Relaxed surfaces of La5Sb2Te2 (I4/mmm)

Miller indices refer to the conventional cell with roughly a = 4.6 Å, c = 57.0 Å. A slab's termination, or an adsorbate's site, needn't be the most stable one. Unless it was free, the lattice is the bulk crystal's, which may come from another functional.

A (001) slab (10 La, 4 Sb and 4 Te atoms), relaxed in RPBE with the first 10 atoms held:
18
Lattice="4.6539 0 0 0 4.6539 0 0 0 41.6143" pbc="T T F"
Te 0 0 6.428
La 2.327 2.327 7.091
La 0 0 9.711
Sb 2.327 2.327 10.425
La 2.327 0 13.002
La 0 2.327 13.002
Sb 2.327 2.327 15.579
La 0 0 16.256
La 2.327 2.327 19.1
Te 0 0 19.434
Te 2.327 2.327 22.52
La 0 0 22.686
Sb 0 0 25.885
La 2.327 2.327 25.919
La 0 0 29.164
Sb 2.327 2.327 29.155
La 2.327 2.327 32.252
Te 0 0 32.631

A (001) slab with H added as an adsorbate (1 H, 20 La, 8 Sb and 8 Te atoms), relaxed in RPBE with the first 20 atoms held:
37
Lattice="4.6539 4.6539 0 -4.6539 4.6539 0 0 0 41.6143" pbc="T T F"
Te 0 0 6.428
Te 0 4.654 6.428
La -2.327 2.327 7.091
La 2.327 2.327 7.091
La 0 0 9.711
La 0 4.654 9.711
Sb -2.327 2.327 10.425
Sb 2.327 2.327 10.425
La 0 2.327 13.002
La -2.327 4.654 13.002
La 2.327 4.654 13.002
La 0 6.981 13.002
Sb -2.327 2.327 15.579
Sb 2.327 2.327 15.579
La 0 0 16.256
La 0 4.654 16.256
La -2.327 2.327 19.1
La 2.327 2.327 19.1
Te 0 0 19.434
Te 0 4.654 19.434
Te 2.32 2.326 22.526
Te 2.32 6.982 22.526
La -0.006 4.654 22.659
La 4.645 4.654 22.659
La 2.313 2.32 25.919
Sb -0.006 4.654 25.871
Sb 4.632 4.654 25.871
La 2.313 6.988 25.919
La 0.011 4.654 29.146
La 4.612 4.654 29.145
Sb -2.343 2.368 29.197
Sb -2.343 6.94 29.197
La -2.348 2.68 32.378
La -2.348 6.628 32.378
Te 0.318 4.654 32.463
Te 4.294 4.654 32.46
H -2.349 4.654 33.482

A (001) slab with H added as an adsorbate (1 H, 20 La, 8 Sb and 8 Te atoms), relaxed in RPBE with the first 20 atoms held:
37
Lattice="4.6539 4.6539 0 -4.6539 4.6539 0 0 0 41.6143" pbc="T T F"
Te 0 0 6.428
Te 0 4.654 6.428
La -2.327 2.327 7.091
La 2.327 2.327 7.091
La 0 0 9.711
La 0 4.654 9.711
Sb -2.327 2.327 10.425
Sb 2.327 2.327 10.425
La 0 2.327 13.002
La -2.327 4.654 13.002
La 2.327 4.654 13.002
La 0 6.981 13.002
Sb -2.327 2.327 15.579
Sb 2.327 2.327 15.579
La 0 0 16.256
La 0 4.654 16.256
La -2.327 2.327 19.1
La 2.327 2.327 19.1
Te 0 0 19.434
Te 0 4.654 19.434
Te -2.32 2.33 22.518
Te -2.32 6.985 22.527
La -4.646 4.658 22.658
La 0.006 4.658 22.658
La -2.316 2.329 25.904
La 2.338 2.338 25.922
Sb -4.638 4.66 25.875
Sb 0.007 4.66 25.874
La -4.637 4.639 29.152
La 0.012 4.64 29.151
Sb -2.312 6.986 29.203
Sb 2.341 6.965 29.191
La 2.345 6.914 32.316
Te -4.581 4.623 32.524
Te -0.036 4.622 32.526
La -2.308 6.976 32.541
H 2.359 3.314 34.411

A (001) slab (20 La, 8 Sb and 8 Te atoms), relaxed in RPBE with the first 20 atoms held:
36
Lattice="4.6539 4.6539 0 -4.6539 4.6539 0 0 0 41.6143" pbc="T T F"
Te 0 0 6.428
Te 0 4.654 6.428
La -2.327 2.327 7.091
La 2.327 2.327 7.091
La 0 0 9.711
La 0 4.654 9.711
Sb -2.327 2.327 10.425
Sb 2.327 2.327 10.425
La 0 2.327 13.002
La -2.327 4.654 13.002
La 2.327 4.654 13.002
La 0 6.981 13.002
Sb -2.327 2.327 15.579
Sb 2.327 2.327 15.579
La 0 0 16.256
La 0 4.654 16.256
La -2.327 2.327 19.1
La 2.327 2.327 19.1
Te 0 0 19.434
Te 0 4.654 19.434
Te -2.325 2.327 22.518
Te -2.325 6.981 22.518
La -4.652 4.654 22.671
La 0.002 4.654 22.671
La -2.323 2.328 25.904
Sb -4.652 4.654 25.88
Sb 0.005 4.654 25.88
La -2.323 6.979 25.904
Sb 2.331 2.332 29.154
La -4.644 4.654 29.154
La -0.002 4.654 29.154
Sb 2.331 6.976 29.154
La -2.321 2.33 32.254
La -2.321 6.978 32.254
Te -4.649 4.654 32.626
Te 0.006 4.654 32.626

A (001) slab with CO added as an adsorbate (1 C, 20 La, 1 O, 8 Sb and 8 Te atoms), relaxed in RPBE with the first 16 atoms held:
38
Lattice="4.6539 4.6539 0 -4.6539 4.6539 0 0 0 41.6143" pbc="T T F"
Te 0 0 6.49
Te 0 4.654 6.49
La -2.327 2.327 6.869
La 2.327 2.327 6.869
La 0 0 9.954
Sb -2.327 2.327 9.963
Sb 2.327 2.327 9.963
La 0 4.654 9.954
Sb 0 0 13.235
La -2.327 2.327 13.199
La 2.327 2.327 13.199
Sb 0 4.654 13.235
La 0 0 16.443
La 0 4.654 16.443
Te -2.327 2.327 16.598
Te 2.327 2.327 16.598
Te -4.651 4.654 19.682
Te 0.003 4.654 19.682
La -2.324 2.327 20.003
La -2.324 6.981 20.003
La -4.651 4.654 22.861
La 0.003 4.654 22.861
Sb -2.324 2.327 23.538
Sb -2.324 6.981 23.54
La 0.001 2.327 26.115
La -2.323 4.651 26.116
La 2.331 4.657 26.116
La 0.006 6.981 26.115
Sb -2.322 2.327 28.67
Sb -2.323 6.981 28.694
La -4.65 4.653 29.423
La 0.004 4.654 29.423
La -2.32 2.327 32.115
La -2.323 6.981 32.056
Te -4.649 4.653 32.685
Te 0.004 4.654 32.685
C -2.294 2.327 34.805
O -2.277 2.327 35.955

A (001) slab with CO added as an adsorbate (1 C, 20 La, 1 O, 8 Sb and 8 Te atoms), relaxed in RPBE with the first 20 atoms held:
38
Lattice="4.6539 4.6539 0 -4.6539 4.6539 0 0 0 41.6143" pbc="T T F"
Te 0 0 6.428
Te 0 4.654 6.428
La -2.327 2.327 7.091
La 2.327 2.327 7.091
La 0 0 9.711
La 0 4.654 9.711
Sb -2.327 2.327 10.425
Sb 2.327 2.327 10.425
La 0 2.327 13.002
La -2.327 4.654 13.002
La 2.327 4.654 13.002
La 0 6.981 13.002
Sb -2.327 2.327 15.579
Sb 2.327 2.327 15.579
La 0 0 16.256
La 0 4.654 16.256
La -2.327 2.327 19.1
La 2.327 2.327 19.1
Te 0 0 19.434
Te 0 4.654 19.434
Te -2.327 2.327 22.519
Te 2.327 2.327 22.514
La 0 0 22.665
La 0 4.654 22.665
Sb 0 0 25.879
La -2.327 2.327 25.906
La 2.327 2.327 25.91
Sb 0 4.654 25.879
Sb 2.327 2.327 29.124
La 0 0 29.177
Sb -2.327 2.327 29.166
La 0 4.654 29.177
La -2.327 2.327 32.278
La 2.327 2.327 32.312
Te 0 0 32.603
Te 0 4.654 32.603
C 2.327 2.327 35.09
O 2.327 2.327 36.24

A (001) slab with CO added as an adsorbate (1 C, 20 La, 1 O, 8 Sb and 8 Te atoms), relaxed in RPBE with the first 20 atoms held:
38
Lattice="4.6539 4.6539 0 -4.6539 4.6539 0 0 0 41.6143" pbc="T T F"
Te 0 0 6.428
Te 0 4.654 6.428
La -2.327 2.327 7.091
La 2.327 2.327 7.091
La 0 0 9.711
La 0 4.654 9.711
Sb -2.327 2.327 10.425
Sb 2.327 2.327 10.425
La 0 2.327 13.002
La -2.327 4.654 13.002
La 2.327 4.654 13.002
La 0 6.981 13.002
Sb -2.327 2.327 15.579
Sb 2.327 2.327 15.579
La 0 0 16.256
La 0 4.654 16.256
La -2.327 2.327 19.1
La 2.327 2.327 19.1
Te 0 0 19.434
Te 0 4.654 19.434
Te -2.321 2.327 22.529
Te -2.323 6.981 22.53
La -4.649 4.652 22.656
La 0.005 4.657 22.656
La -2.308 2.328 25.928
La 2.328 2.328 25.928
Sb -4.644 4.648 25.873
Sb 0.01 4.661 25.873
Sb -2.277 2.328 29.216
Sb 2.303 2.328 29.222
La 0.009 4.684 29.152
La 0.009 9.279 29.152
La -1.986 2.328 32.493
La 2.08 2.328 32.493
Te 0.018 4.927 32.469
Te 0.018 9.036 32.469
C -0.111 2.328 34.198
O 0.896 2.328 34.864
